Relaxed point defects in SrFeO3 (R3m)

Each is one defect in a periodic cell, named by the atoms that it adds and removes. Nearby atoms may have rearranged, and its site needn't be the most stable one. Unless it was free, the lattice is the bulk crystal's, which may come from another functional.

One O vacancy (Fe24O71Sr24), relaxed in r2SCAN+U:
119
Lattice="0 9.5385 0 8.2606 -4.7693 0 -11.0142 6.359 -18.4638" pbc="T T T"
Sr -8.272 11.15 -18.397
Sr -2.778 11.128 -18.397
O -8.038 6.289 -18.326
O -6.712 8.586 -18.326
Fe -5.509 3.192 -17.651
Fe -2.766 7.944 -17.651
Fe -8.311 7.978 -17.719
O -5.64 4.707 -16.354
O -9.522 7.256 -16.408
O -4.143 7.3 -16.354
O -8.291 9.387 -16.408
O -4.313 2.539 -16.285
O -1.602 7.235 -16.285
O -2.842 9.459 -16.313
O -6.859 12.039 -16.313
Sr -2.866 4.834 -16.165
Sr -5.5 9.668 -16.174
Sr -8.369 14.237 -16.174
Fe -5.609 3.245 -15.093
Fe -8.392 8.024 -15.111
Fe -2.861 8.004 -15.093
O -8.23 6.459 -14.234
O -6.955 8.667 -14.234
Sr -2.754 1.612 -14.063
O -4.296 3.986 -14.103
O -2.847 6.497 -14.103
O -1.531 8.722 -14.095
Sr -8.28 11.118 -14.063
O -5.565 11.273 -14.095
O -4.075 8.735 -13.976
O -6.849 13.469 -13.976
O -1.374 3.973 -13.873
Sr -5.485 6.346 -13.932
Fe 0.073 3.138 -12.552
Fe -2.658 7.902 -12.507
Fe -5.419 12.658 -12.507
O -6.657 7.023 -11.859
O -1.118 7.006 -11.885
O -3.873 11.773 -11.885
Sr -2.68 4.727 -11.761
Sr -5.427 9.495 -11.727
Sr 0.078 9.491 -11.727
O -1.174 2.239 -11.489
O -5.33 4.681 -11.485
O 0.228 4.667 -11.489
O -3.965 7.045 -11.485
O -2.561 9.42 -11.432
O -6.685 11.816 -11.432
Fe -2.694 1.562 -10.557
Fe 0.054 6.322 -10.557
Fe -5.464 6.334 -10.548
O -2.85 3.294 -9.477
O -1.524 5.59 -9.477
O -0.112 8.068 -9.451
O -4.289 10.371 -9.451
O 1.226 0.822 -9.447
O -5.606 8.066 -9.447
Sr 2.737 -1.579 -9.208
Sr -0.007 3.184 -9.237
Sr -2.771 7.958 -9.208
O -1.465 0.854 -9.117
O -4.219 5.615 -9.145
O 1.282 5.611 -9.117
Fe -2.773 4.78 -8.432
Fe 2.733 4.786 -8.407
Fe -0.024 9.548 -8.407
O -1.452 4.018 -7.175
O -4.199 8.791 -7.159
O 1.302 8.78 -7.159
O 0.088 1.411 -7.069
O -3.939 3.987 -7.092
O 1.576 3.987 -7.069
O -2.669 6.186 -7.092
O 2.848 6.187 -7.066
O -1.181 8.747 -7.066
Sr 2.787 1.57 -6.939
Sr 0.039 6.338 -6.93
Sr -2.716 11.105 -6.93
Fe -2.687 4.731 -5.894
Fe 2.828 4.729 -5.866
Fe 0.072 9.495 -5.866
O 4.265 0.717 -4.92
O 1.524 5.495 -4.916
O -1.243 10.241 -4.916
O 1.346 0.696 -4.804
Sr 0.023 3.166 -4.816
O -2.694 3.262 -4.822
O 2.824 3.255 -4.804
O -1.418 5.472 -4.822
O 4.097 5.458 -4.779
Sr -2.704 7.929 -4.797
Sr 2.796 7.916 -4.797
O 0.076 8.031 -4.779
Fe 5.444 0.036 -3.309
Fe 2.692 4.809 -3.271
Fe -0.066 9.572 -3.271
Sr 2.689 1.627 -2.644
O -0.221 1.778 -2.599
O 1.104 4.072 -2.599
Sr 5.457 -3.15 -2.526
O 3.915 -0.715 -2.523
O 5.331 1.736 -2.523
O 6.645 4.056 -2.522
Sr -0.051 6.388 -2.526
O 2.563 6.525 -2.522
O 6.712 -0.696 -2.145
O 1.218 -0.606 -2.072
O 3.888 4.017 -2.072
Fe -0.045 3.205 -1.365
Fe 2.71 -1.543 -1.306
Fe 5.445 3.194 -1.306
O 1.467 2.333 -0.437
O 7.034 2.332 -0.308
O 4.251 7.051 -0.308
O 6.953 -2.432 -0.062
O 0.075 4.734 -0.062
Sr 5.545 -0.022 -0.039
O 5.589 4.75 -0.018
O 1.435 7.092 -0.018
